Relaxed structures: Fm-3m NbN(100) on Fm-3m MnS(100)

5 cells of NbN(100) on 2 of MnS(100), with [031] along [01-1]; the film is strained by +4.7% and +4.3% in the plane and −1.5% along its normal. The learned potential PET-MAD placed the film on the substrate, for up to three pairs of terminations. DFT then relaxed up to 6 Å on each side of the interface, with the rest of the substrate held and the rest of the film rigid, and the same atoms of each slab alone.

The interface (28 Mn, 30 N, 30 Nb and 28 S atoms), relaxed in r2SCAN+rVV10:
116
Lattice="0 7.261 0 -7.2921 0 0 0 0 43.2" pbc="T T F"
S -5.47 1.75 6.959
S -1.824 1.75 6.959
S -5.47 5.382 6.959
S -1.824 5.382 6.959
Mn -3.648 3.568 7.146
Mn -0.002 3.568 7.146
Mn -3.648 7.199 7.144
Mn -0.002 7.199 7.144
Mn -5.47 1.754 9.579
Mn -1.824 1.754 9.579
Mn -5.47 5.384 9.578
Mn -1.824 5.384 9.578
S -3.646 3.567 9.663
S 0 3.567 9.663
S -3.646 7.198 9.661
S 0 7.198 9.661
S -5.469 1.753 12.235
S -1.823 1.753 12.235
Mn -3.646 3.568 12.235
Mn 0 3.568 12.235
S -5.469 5.383 12.235
S -1.823 5.383 12.235
Mn -3.646 7.199 12.235
Mn 0 7.199 12.235
Mn -5.469 1.768 14.807
Mn -1.823 1.768 14.807
S -3.646 3.584 14.807
S 0 3.584 14.807
Mn -5.469 5.399 14.807
Mn -1.823 5.399 14.807
S -3.646 7.214 14.807
S 0 7.214 14.807
S -5.469 1.784 17.38
S -1.823 1.784 17.38
Mn -3.646 3.599 17.38
Mn 0 3.599 17.38
S -5.469 5.415 17.38
S -1.823 5.415 17.38
Mn -3.646 7.23 17.38
Mn 0 7.23 17.38
Mn -5.477 1.746 20.009
Mn -1.851 1.765 19.997
S -3.639 3.604 19.961
S -0.002 3.605 19.973
Mn -5.424 5.421 20.009
Mn -1.843 5.45 19.996
S -3.649 7.23 19.974
S -0.009 7.226 19.958
Mn -3.644 3.659 22.446
Mn -0.015 0.035 22.451
Mn -0.012 3.669 22.485
S -5.585 1.716 22.595
S -1.959 1.926 22.645
S -5.348 5.359 22.64
S -1.71 5.571 22.662
Mn -3.65 0.022 22.98
N -3.703 7.244 25.085
N -5.008 3.013 25.23
Nb -5.798 1.096 25.345
N -0.563 1.435 25.304
N -2.157 4.21 25.343
Nb -4.708 5.045 25.313
N -6.681 5.793 25.334
Nb -1.538 6.277 25.331
Nb -2.599 2.054 25.368
Nb -7.211 3.638 25.409
Nb -3.461 0.059 27.264
N -5.794 0.704 27.417
Nb -0.882 1.351 27.436
Nb -5.283 3.002 27.397
Nb -2.188 4.55 27.398
N -2.976 2.293 27.471
N -0.193 3.551 27.523
N -4.265 5.129 27.453
Nb -6.473 5.605 27.48
N -1.302 6.528 27.519
N -3.708 7.105 29.511
Nb -5.623 0.769 29.622
N -0.591 1.556 29.608
Nb -2.842 1.978 29.604
N -4.995 2.816 29.564
Nb -7.126 3.775 29.622
N -6.67 5.991 29.626
N -2.188 4.368 29.668
Nb -4.636 4.967 29.653
Nb -1.607 6.777 29.674
Nb -3.665 0.008 31.759
N -5.852 0.734 31.759
Nb -0.748 1.46 31.759
N -2.935 2.187 31.759
Nb -5.123 2.913 31.759
N -0.019 3.639 31.759
Nb -2.206 4.365 31.759
N -4.394 5.091 31.759
Nb -6.581 5.817 31.759
N -1.477 6.543 31.759
N -3.654 0.023 33.899
N -0.737 1.475 33.899
N -5.112 2.928 33.899
N -2.195 4.38 33.899
N -6.571 5.832 33.899
Nb -5.838 0.747 34.03
Nb -2.921 2.199 34.03
Nb -0.004 3.651 34.03
Nb -4.379 5.103 34.03
Nb -1.462 6.555 34.03
Nb -3.658 0.017 35.941
Nb -0.741 1.469 35.941
Nb -5.117 2.921 35.941
Nb -2.2 4.374 35.941
Nb -6.575 5.826 35.941
N -5.842 0.746 36.194
N -2.925 2.198 36.194
N -0.009 3.65 36.194
N -4.384 5.102 36.194
N -1.467 6.555 36.194

The strained slab of Fm-3m NbN(100) alone (30 N and 30 Nb atoms), relaxed in r2SCAN+rVV10:
60
Lattice="0 7.261 0 -7.2921 0 0 0 0 25.6" pbc="T T F"
N -3.678 0.113 7.243
N -4.998 2.98 7.207
N -0.606 1.501 7.327
N -2.096 4.402 7.293
N -6.481 5.843 7.388
Nb -5.739 1.009 7.519
Nb -4.446 5 7.525
Nb -1.633 6.562 7.539
Nb -2.714 2.2 7.551
Nb -7.151 3.717 7.569
Nb -3.424 0.15 9.462
N -5.787 0.831 9.516
Nb -5.211 3.088 9.474
Nb -2.256 4.616 9.492
Nb -0.842 1.468 9.552
N -2.958 2.412 9.586
N -0.165 3.664 9.613
N -4.303 5.281 9.597
Nb -6.453 5.681 9.559
N -1.278 6.587 9.619
N -0.546 1.661 11.716
Nb -2.797 2.079 11.738
N -4.964 2.908 11.656
N -6.637 6.08 11.717
N -3.656 7.192 11.653
Nb -5.583 0.861 11.794
Nb -7.092 3.847 11.755
N -2.163 4.464 11.769
Nb -4.615 5.045 11.781
Nb -1.535 6.886 11.789
Nb -3.667 0.11 13.874
N -5.855 0.836 13.874
Nb -0.75 1.562 13.874
N -2.938 2.288 13.874
Nb -5.125 3.014 13.874
N -0.021 3.74 13.874
Nb -2.209 4.466 13.874
N -4.396 5.193 13.874
Nb -6.584 5.919 13.874
N -1.479 6.645 13.874
N -3.656 0.125 16.014
N -0.739 1.577 16.014
N -5.115 3.029 16.014
N -2.198 4.481 16.014
N -6.573 5.934 16.014
Nb -5.84 0.848 16.145
Nb -2.923 2.3 16.145
Nb -0.006 3.752 16.145
Nb -4.382 5.205 16.145
Nb -1.465 6.657 16.145
Nb -3.661 0.119 18.056
Nb -0.744 1.571 18.056
Nb -5.119 3.023 18.056
Nb -2.202 4.475 18.056
Nb -6.578 5.928 18.056
N -5.845 0.847 18.309
N -2.928 2.3 18.309
N -0.011 3.752 18.309
N -4.386 5.204 18.309
N -1.469 6.656 18.309
